Relaxed structures: amorphous Ga46Sn44Zn10 oxide

A learned potential made each cell by melting and quenching, and DFT then relaxed it at 0 K.

A cell of the glass, with its volume free (Ga18O65Sn17Zn4), relaxed in r2SCAN+rVV10:
104
Lattice="10.7961 0 0 0 10.7961 0 0 0 10.7961" pbc="T T T"
O 5.642 4.62 0.183
Sn 5.1 6.576 0.432
Sn 9.642 0.495 0.536
Ga 7.196 3.587 0.505
Sn 1.799 1.854 0.557
O 8.771 2.38 0.562
Ga 0.632 8.376 0.554
Sn 3.606 9.992 0.566
Zn 1.746 5.447 0.686
Ga 8.624 7.942 0.992
O 6.799 8.096 0.996
O 5.8 2.254 1.123
Ga 4.366 3.663 1.15
O 9.879 9.266 1.2
Ga 6.452 9.855 1.319
O 3.536 5.553 1.501
O 0.539 6.75 1.525
O 1.937 9.279 1.529
O 1.516 3.541 1.594
O 0.391 0.869 1.802
O 7.818 0.143 1.875
O 3.161 0.896 1.851
O 4.823 9.576 2.126
O 8.723 6.874 2.445
O 7.402 3.796 2.455
O 5.574 6.358 2.483
Sn 7.045 1.818 2.674
O 3.971 3.489 2.981
Ga 10.405 6.276 3.019
Sn 1.492 10.533 3.113
O 10.216 4.409 3.15
Ga 7.071 6.971 3.319
Sn 1.203 3.547 3.547
Ga 3.83 1.724 3.565
Sn 4.012 5.628 3.647
O 5.586 1.066 3.826
O 1.874 1.621 3.943
Ga 4.682 8.976 3.861
O 8.549 2.099 4.016
Ga 8.562 4.027 3.963
O 2.004 5.354 3.956
O 6.526 8.569 4.042
O 10.708 9.844 4.043
O 3.068 10.002 4.26
O 7.558 5.583 4.434
O 3.785 7.505 4.491
O 10.439 6.662 4.821
O 4.747 4.965 5.355
O 3.901 1.923 5.509
Sn 10.528 8.63 5.539
O 7.36 10.708 5.548
O 1.147 3.352 5.555
Ga 8.623 1.246 5.666
Zn 1.362 5.925 5.726
O 9.165 4.271 5.831
O 8.624 8.156 5.753
Sn 5.582 0.931 5.944
O 4.999 9.679 5.908
Ga 6.89 8.905 5.975
Ga 2.122 1.804 6.067
O 1.461 7.859 6.134
Sn 8.321 6.133 6.176
Sn 3.122 8.92 6.284
O 7.116 2.242 6.441
O 1.901 0.007 6.488
O 10.165 1.523 6.512
O 6.507 7.127 6.547
Ga 10.504 3.368 6.817
Sn 5.115 5.766 7.137
O 10.412 9.59 7.327
O 0.932 5.028 7.436
O 3.68 7.143 7.412
O 7.014 4.948 7.672
O 5.024 0.875 7.927
Ga 7.616 3.228 7.897
O 4.149 4.102 7.927
O 9.159 6.551 7.935
O 7.293 9.522 7.93
O 1.8 2.232 7.957
O 2.725 9.286 8.299
O 9.389 3.344 8.355
Sn 1.317 10.793 8.429
Sn 2.278 4.135 8.746
Sn 9.145 9.143 8.764
Zn 0.026 6.151 8.872
Zn 4.776 2.618 8.985
Sn 6.544 0.264 9.063
Ga 2.831 7.549 9.095
Ga 7.727 6.109 9.225
O 6.739 2.353 9.323
O 5.986 6.713 9.392
O 2.923 5.767 9.745
O 0.99 7.63 9.69
O 10.749 10.1 9.789
O 0.569 4.568 10.018
O 8.856 7.591 10.015
O 8.259 10.591 10
O 2.496 0.353 10.133
O 0.164 1.843 10.179
Ga 9.856 3.442 10.166
O 3.312 2.998 10.415
O 8.374 4.783 10.393
O 3.84 8.102 10.648
O 5.472 10.479 10.615

A cell of the glass, with its volume free (Ga18O65Sn17Zn4), relaxed in r2SCAN+rVV10:
104
Lattice="10.8198 0 0 0 10.8198 0 0 0 10.8198" pbc="T T T"
O 5.025 8.43 0.121
O 4.03 0.056 0.177
Ga 1.056 1.855 0.152
Sn 7.714 1.367 0.347
O 10.453 8.885 0.315
O 8.274 3.248 0.417
O 6.91 10.318 0.445
O 5.283 5.83 0.902
O 2.324 8.654 0.893
O 2.672 2.232 0.964
Sn 6.857 4.525 1.201
O 7.365 7.707 1.248
O 5.612 2.825 1.338
Sn 3.71 7.121 1.417
O 10.662 1.695 1.483
O 0.385 6.822 1.597
Ga 6.173 9.079 1.646
Zn 3.204 0.333 1.948
O 8.682 5.476 1.851
Sn 0.502 8.905 2.126
O 7.692 1.216 2.34
Ga 8.558 7.327 2.646
O 3.013 5.728 2.735
O 4.702 8.303 2.664
O 1.539 10.541 2.821
O 9.406 9.119 2.897
Ga 0.508 1.3 3.11
O 7.208 3.944 3.164
O 4.468 0.905 3.302
Sn 6.065 2.263 3.304
Sn 0.991 6 3.358
O 6.627 9.68 3.384
Ga 9.055 4.522 3.521
O 0.111 4.074 3.554
O 1.484 7.938 3.628
Sn 8.289 10.703 3.788
O 9.808 6.436 3.941
O 1.795 2.05 4.213
O 7.356 7.172 4.154
O 9.996 0.882 4.331
O 4.576 3.333 4.271
Ga 3.927 5.06 4.335
Sn 5.593 8.306 4.506
O 7.068 1.327 4.761
Zn 2.016 9.241 4.889
O 2.092 5.154 4.993
O 4.719 6.575 5.034
Sn 3.599 1.412 5.052
Ga 1.143 3.537 5.138
O 4.084 9.592 5.119
O 8.828 4.52 5.413
Ga 8.494 6.42 5.478
O 8.388 10.055 5.727
O 0.319 9.537 5.844
Ga 10.001 0.207 6.154
O 2.523 0.238 6.441
O 2.881 2.848 6.389
O 5.005 1.377 6.485
O 6.047 8.241 6.528
Ga 6.925 1.256 6.641
O 4.397 4.919 6.74
Zn 2.564 6.078 6.743
O 9.159 7.603 6.686
O 2.425 8.049 6.67
O 0.433 3.22 6.799
O 8.778 1.598 6.895
O 7.273 5.83 6.941
Ga 5.535 6.389 6.929
Ga 3.602 9.513 6.917
O 0.478 6.201 6.997
Ga 8.005 4.133 7.05
Sn 0.304 8.178 7.313
O 6.635 3.006 7.433
Sn 7.838 8.951 7.367
Sn 4.623 3.125 7.584
Sn 1.775 1.739 7.711
O 0.113 0.698 7.76
O 6.775 10.629 7.854
Sn 0.358 4.68 8.296
O 2.351 4.868 8.348
O 9.687 9.319 8.332
O 9.253 3.897 8.445
Ga 9.67 2.014 8.471
O 3.975 9.676 8.695
O 3.444 1.825 8.793
O 4.975 6.589 8.781
O 1.353 8.389 9.153
O 7.03 8.517 9.166
O 0.644 2.752 9.353
Ga 3.683 5.431 9.482
O 4.703 3.879 9.59
Sn 5.743 10.174 9.593
O 6.074 1.438 9.849
Ga 10.396 10.151 9.807
O 9.221 0.863 9.916
O 10.703 5.81 9.882
O 1.279 0.165 10.099
Ga 2.651 9.667 10.105
O 7.418 5.391 10.206
Sn 6.368 7.026 10.284
Ga 0.919 7.203 10.602
Sn 4.324 2.159 10.653
Zn 9.259 4.943 10.713
O 2.661 6.263 10.748

A cell of the glass, with its volume free (Ga18O65Sn17Zn4), relaxed in r2SCAN+rVV10:
104
Lattice="10.7884 0 0 0 10.7884 0 0 0 10.7884" pbc="T T T"
Zn 9.093 1.258 0.043
O 1.53 8.732 0.045
O 8.118 5.092 0.228
Sn 1.975 4.464 0.391
Ga 6.349 4.912 0.405
O 6.801 8.779 0.419
Ga 5.027 1.871 0.567
O 2.289 6.483 0.639
Ga 3.095 9.606 0.572
O 9.82 6.825 0.973
Sn 8.743 8.605 1.046
O 2.292 0.277 1.338
O 5.922 3.273 1.282
O 8.537 10.684 1.293
O 5.443 0.25 1.356
O 1.474 2.738 1.4
Sn 9.561 4.554 1.48
Ga 4.063 6.451 1.547
O 9.231 2.537 1.643
Sn 0.822 7.374 1.701
O 3.517 4.628 1.76
O 3.975 8.415 1.754
Zn 5.967 8.725 2.124
O 10.464 8.983 2.141
O 5.881 5.665 2.286
O 0.631 5.43 2.471
O 7.64 7.795 2.73
O 4.021 2.004 2.824
Sn 8.96 1.019 2.971
Sn 4.91 3.904 2.996
O 0.177 0.771 3.12
Sn 1.964 1.69 3.142
Ga 5.338 0.637 3.288
O 8.966 5.094 3.278
O 7.045 1.347 3.437
Ga 7.313 5.88 3.474
O 1.549 8.041 3.523
O 3.897 6.691 3.643
O 5.329 9.613 3.805
Sn 3.496 8.701 3.868
Sn 0.447 9.734 3.936
O 2.457 10.419 3.876
O 6.56 4.019 4.14
O 0.543 3.267 4.153
Ga 0.003 5.063 4.2
O 9.106 9.942 4.161
Zn 7.649 8.504 4.553
O 3.773 4.081 4.73
O 5.254 1.497 5.139
O 8.964 1.668 5.083
O 7.188 6.635 5.144
O 2.221 1.756 5.266
Sn 7.1 2.453 5.256
Sn 3.221 5.96 5.411
O 1.233 6.141 5.404
Ga 3.825 2.46 5.763
O 9.769 5.008 5.771
O 3.53 8.049 5.813
Ga 0.684 2.681 5.894
O 0.233 10.427 5.859
Ga 9.099 10.73 5.933
O 7.402 9.572 6.132
Sn 8.065 5.701 6.729
O 7.193 3.864 6.807
O 1.358 4.105 6.981
O 9.265 7.327 7.005
Ga 6.132 10.546 7.035
O 7 1.386 7.082
O 3.972 5.313 7.14
Ga 0.221 5.755 7.053
O 4.315 10.548 7.242
O 10.622 1.924 7.362
Ga 3.326 8.983 7.398
O 3.964 2.55 7.61
O 9.268 10.254 7.768
O 1.531 9.014 7.913
O 6.763 6.752 8.035
Sn 0.418 10.75 7.985
Sn 8.147 8.531 8.134
Ga 2.722 3.848 8.207
O 9.49 4.906 8.253
Sn 6.963 2.785 8.559
O 6.606 9.689 8.639
O 2.142 0.647 8.726
O 0.759 6.394 8.718
O 3.647 7.677 8.709
Ga 3.967 0.969 8.776
Ga 10.317 3.282 8.763
Sn 4.897 6.049 8.805
Ga 1.826 7.707 9.318
O 8.712 2.509 9.427
O 1.325 3.091 9.426
O 5.952 4.287 9.358
O 3.227 4.895 9.602
O 5.932 1.336 9.655
Zn 9.721 6.222 9.787
O 9.122 8.205 9.821
O 10.693 0.57 9.969
O 4.172 10.124 9.956
O 3.543 2.104 10.342
Ga 6.002 10.184 10.356
Sn 1.613 1.392 10.603
O 10.771 4.586 10.713
O 5.207 6.369 10.778

A cell of the glass, with its volume free (Ga18O65Sn17Zn4), relaxed in r2SCAN+rVV10:
104
Lattice="10.8746 0 0 0 10.8746 0 0 0 10.8746" pbc="T T T"
O 10.451 9.246 0.086
Ga 6.73 0.324 0.185
O 2.219 8.166 0.218
O 1.931 10.777 0.192
O 4.78 8.456 0.289
Sn 3.65 6.825 0.532
O 5.647 2.81 0.559
O 7.978 1.676 0.832
Sn 8.471 6.279 0.775
Ga 7.437 3.489 0.907
O 2.222 5.389 0.868
O 0.046 1.476 1.065
O 10.456 6.405 1.056
Zn 0.073 4.462 1.241
O 6.468 6.434 1.378
Sn 0.536 8.092 1.368
Sn 6.352 8.525 1.605
O 2.457 1.829 1.828
O 9.029 4.431 1.784
O 6.098 10.564 1.897
Sn 4.345 2.303 1.994
O 8.284 8.103 2.108
O 4.107 6.605 2.443
Sn 1.127 0.37 2.468
O 4.114 4.127 2.688
O 6.832 3.892 2.752
Ga 5.619 5.343 2.784
O 10.662 9.479 2.81
Sn 2.427 5.34 2.938
O 0.888 4.108 2.989
O 1.385 7.183 2.999
O 2.305 9.825 3.162
Ga 8.899 9.299 3.414
Ga 8.51 4.264 3.6
O 5.568 8.652 3.587
O 4.782 1.365 3.695
O 7.999 0.039 3.881
Sn 6.003 10.595 3.925
O 0.578 1.345 4.099
O 9.405 2.932 4.409
O 6.086 6.047 4.437
Sn 1.411 8.56 4.535
Ga 0.445 3.206 4.645
O 3.123 5.857 4.716
O 8.877 5.643 4.769
O 8.462 8.473 4.981
Sn 4.619 7.219 5.147
Zn 8.697 1.36 5.242
O 2.503 2.947 5.207
Ga 7.544 6.701 5.628
O 3.152 8.47 5.574
O 0.31 9.902 5.58
Sn 4.042 1.674 5.743
O 0.79 4.796 5.67
O 5.402 0.038 5.79
O 0.181 7.503 5.78
Ga 0.834 0.745 5.878
O 4.897 3.474 5.937
O 2.613 0.328 6.047
Ga 10.231 5.878 6.188
Sn 2.785 4.615 6.288
O 6.11 7.853 6.308
O 0.154 2.318 6.543
Sn 9.578 8.983 6.59
O 9.306 0.206 6.727
O 7.443 2.003 6.752
Ga 6.458 3.526 6.917
O 4.1 6.005 6.99
O 7.132 5.211 7.057
O 8.805 7.063 7.075
Zn 3.326 9.718 7.065
Zn 6.005 0.072 7.651
O 4.374 1.344 7.813
O 9.934 4.944 7.884
O 2.004 4.178 8.147
Ga 6.26 8.301 8.105
O 7.689 9.449 8.05
Ga 8.468 1.132 8.153
Sn 0.118 3.261 8.327
Ga 5.17 5.586 8.435
O 10.377 8.929 8.402
O 4.798 9.423 8.44
O 5.631 3.801 8.634
Ga 8.277 5.824 8.57
O 2.261 9.627 8.688
O 0.912 1.387 9.137
O 6.388 6.77 9.056
O 9.273 2.559 9.155
O 6.78 1.083 9.251
Sn 4.939 2.175 9.521
Sn 0.534 10.268 9.467
O 9.333 0.088 9.61
Ga 8.802 9.037 9.686
O 3.837 5.719 9.78
O 8.775 7.165 9.884
Ga 2.412 4.489 9.995
Sn 3.56 9.781 10.205
O 3.229 2.841 10.376
O 0.702 3.685 10.4
O 7.861 4.749 10.409
O 4.711 0.487 10.723
Ga 9.527 1.554 10.748
O 7.296 9.436 10.813
Ga 1.663 1.864 10.858

A cell of the glass, with its volume free (Ga18O64Sn17Zn3), relaxed in r2SCAN+rVV10:
102
Lattice="10.5603 0 0 0 10.5603 0 0 0 10.5603" pbc="T T T"
O 8.641 0.972 0.165
Zn 3.506 4.351 0.157
Ga 0.976 6.602 0.226
Sn 2.062 0.442 0.435
Ga 0.655 3.702 0.413
Ga 5.119 2.01 0.506
O 5.705 0.297 0.76
O 8.065 8.91 0.822
Ga 8.309 2.737 0.916
O 1.917 4.986 1.054
O 2.448 7.523 1.089
O 1.58 2.257 1.203
Ga 7.082 7.164 1.244
O 9.598 4.04 1.276
O 5.49 8.09 1.342
O 6.639 5.214 1.398
O 0.541 10.141 1.634
O 4.143 3.104 1.784
O 6.687 2.595 1.934
Sn 9.09 10.172 2.037
O 0.293 6.554 2.076
O 2.933 0.416 2.365
Zn 5.425 9.74 2.371
O 9.118 1.618 2.511
Ga 5.546 4.224 2.494
Ga 9.462 5.469 2.559
Sn 2.304 6.376 2.749
O 8.171 6.899 2.702
Ga 2.69 2.316 2.814
O 7.29 10.339 3.107
O 4.3 5.698 3.197
Ga 7.184 1.642 3.523
Sn 1.383 9.918 3.463
O 1.21 3.368 3.577
O 9.88 9.084 3.599
O 8.809 4.231 3.712
O 2.434 8.206 3.697
Sn 10.008 2.507 4.092
O 5.173 8.952 4.144
O 5.958 3.921 4.326
O 3.423 2.652 4.542
Sn 8.544 7.725 4.451
O 0.507 0.872 4.584
O 1.996 5.759 4.613
O 5.768 1.194 4.725
O 9.893 6.406 4.864
O 8.212 2.173 4.978
O 2.674 10.433 5.017
Sn 5.143 5.65 5.061
Ga 6.269 10.05 5.174
O 7.138 6.164 5.265
Sn 2.065 3.898 5.43
Sn 3.588 8.726 5.431
O 7.942 9.279 5.575
Ga 5.031 2.651 5.685
Sn 8.121 4.29 5.65
O 10.228 3.605 5.808
Ga 0.812 6.629 5.938
O 4.62 7.161 6.232
Ga 1.492 0.604 6.295
O 3.979 4.458 6.256
O 1.972 8.001 6.386
O 5.265 9.544 6.745
O 6.618 3.385 6.789
O 1.692 2.394 6.973
O 1.309 5.119 6.979
Ga 9.033 9.177 7.127
O 0.127 10.132 7.064
O 4.355 1.78 7.233
O 10.278 7.614 7.29
O 8.865 4.979 7.54
Ga 5.993 7.674 7.616
O 2.693 10.177 7.59
O 7.825 7.741 7.679
O 9.093 2.078 7.834
Sn 10.516 3.759 7.866
Zn 3.527 5.719 7.964
Ga 7.314 2.459 8.239
O 5.645 5.909 8.153
Ga 3.151 2.658 8.305
Sn 1.333 8.774 8.294
Sn 4.463 0.036 8.418
O 8.654 10.028 8.699
O 6.321 0.935 8.801
Sn 9.221 6.629 8.762
O 2.779 7.356 8.889
O 2.688 4.239 8.959
Ga 9.86 0.922 9.117
O 5.611 8.826 9.179
O 0.365 2.617 9.475
O 0.827 10.496 9.518
O 0.052 5.287 9.59
O 3.51 1.489 9.782
O 7.726 3.495 9.782
O 0.062 7.88 9.781
O 5.163 3.394 9.86
Sn 6.328 5.037 9.868
Sn 7.153 10.094 10.035
O 7.75 6.509 10.135
O 3.365 9.666 10.174
O 4.594 5.937 10.525
Sn 4.062 7.831 10.475

A cell of the glass, with its volume free (Ga16O62Sn17Zn4), relaxed in r2SCAN+rVV10:
99
Lattice="10.5972 0 0 0 10.5972 0 0 0 10.5972" pbc="T T T"
O 1.402 2.862 0.326
O 4.946 4.796 0.335
Ga 0.87 9.96 0.402
O 9.505 4.166 0.617
Sn 9.286 6.151 0.576
Sn 3.144 3.998 0.65
O 2.2 8.66 0.935
O 9.731 9.753 0.908
O 7.867 1.48 1.067
O 5.601 7.982 1.072
O 4.584 10.419 1.238
O 7.414 5.474 1.321
Ga 7.571 3.396 1.382
O 2.361 5.792 1.423
O 1.779 0.455 1.657
Sn 8.931 0.308 2.348
O 10.223 6.651 2.296
Ga 5.561 1.04 2.407
O 10.111 1.923 2.436
O 3.212 3.148 2.43
Ga 3.073 9.914 2.362
O 6.109 2.76 2.496
Sn 1.495 2.227 2.585
Ga 6.331 8.665 2.592
O 7.841 7.644 2.834
O 6.974 10.341 2.804
O 8.188 3.982 3.185
Sn 1.373 5.811 3.196
O 0.629 4.002 3.274
Ga 7.578 5.781 3.263
O 4.152 0.505 3.507
O 5.842 5.262 3.61
O 10.177 9.721 3.665
Ga 9.562 3.005 3.885
O 5.036 8.358 3.875
Sn 9.538 7.841 3.961
O 3.036 6.276 4.198
O 2.467 9.323 4.159
O 8.426 1.375 4.273
Ga 6.382 3.508 4.33
Ga 4.806 6.535 4.389
O 1.341 1.382 4.466
O 0.618 7.015 4.637
O 8.518 6.25 4.871
O 5.254 2.315 5.044
Ga 0.906 10.203 4.984
Sn 4.305 9.948 5.108
O 8.464 8.884 5.479
O 10.041 3.428 5.612
Zn 2.276 7.501 5.654
O 2.274 3.449 5.815
Sn 8.092 0.262 5.867
O 7.311 3.94 5.915
O 5.86 6.717 5.922
O 6.106 10.373 5.943
Ga 0.81 2.291 6.124
Ga 3.845 2.464 6.072
O 10.364 0.675 6.338
Ga 7.51 7.506 6.297
O 3.398 0.652 6.533
O 1.165 9.02 6.547
Sn 8.946 4.781 6.612
O 3.87 8.655 6.655
O 3.288 6.183 6.879
O 0.578 5.616 7.147
O 8.822 6.689 7.372
Sn 2.296 4.59 7.538
O 4.091 3.57 7.589
Zn 5.341 0.279 7.673
Sn 4.883 7.077 7.66
O 8.111 0.146 7.848
O 6.602 8.249 7.842
Ga 2.587 9.575 7.892
Sn 0.083 7.358 8.009
O 1.225 2.816 8.128
Zn 10.243 0.152 8.213
O 6.164 1.866 8.311
O 9.129 4.063 8.426
O 5.965 5.564 8.649
O 1.936 7.948 8.665
O 9.724 8.923 8.749
O 4.076 10.174 8.956
Sn 5.419 3.592 9.088
Ga 7.904 8.831 9.056
O 1.422 10.591 9.245
Zn 2.507 1.558 9.522
O 2.571 5.125 9.514
Sn 7.621 1.336 9.613
O 9.63 1.459 9.577
O 4.383 7.509 9.645
Sn 10.425 3.271 9.662
O 0.232 6.594 9.987
O 6.817 10.024 10.021
O 4.001 2.523 10.13
O 7.083 3.284 10.165
O 7.919 7.256 10.156
Sn 2.32 6.991 10.368
Ga 5.022 9.385 10.37
Sn 6.089 6.368 10.574
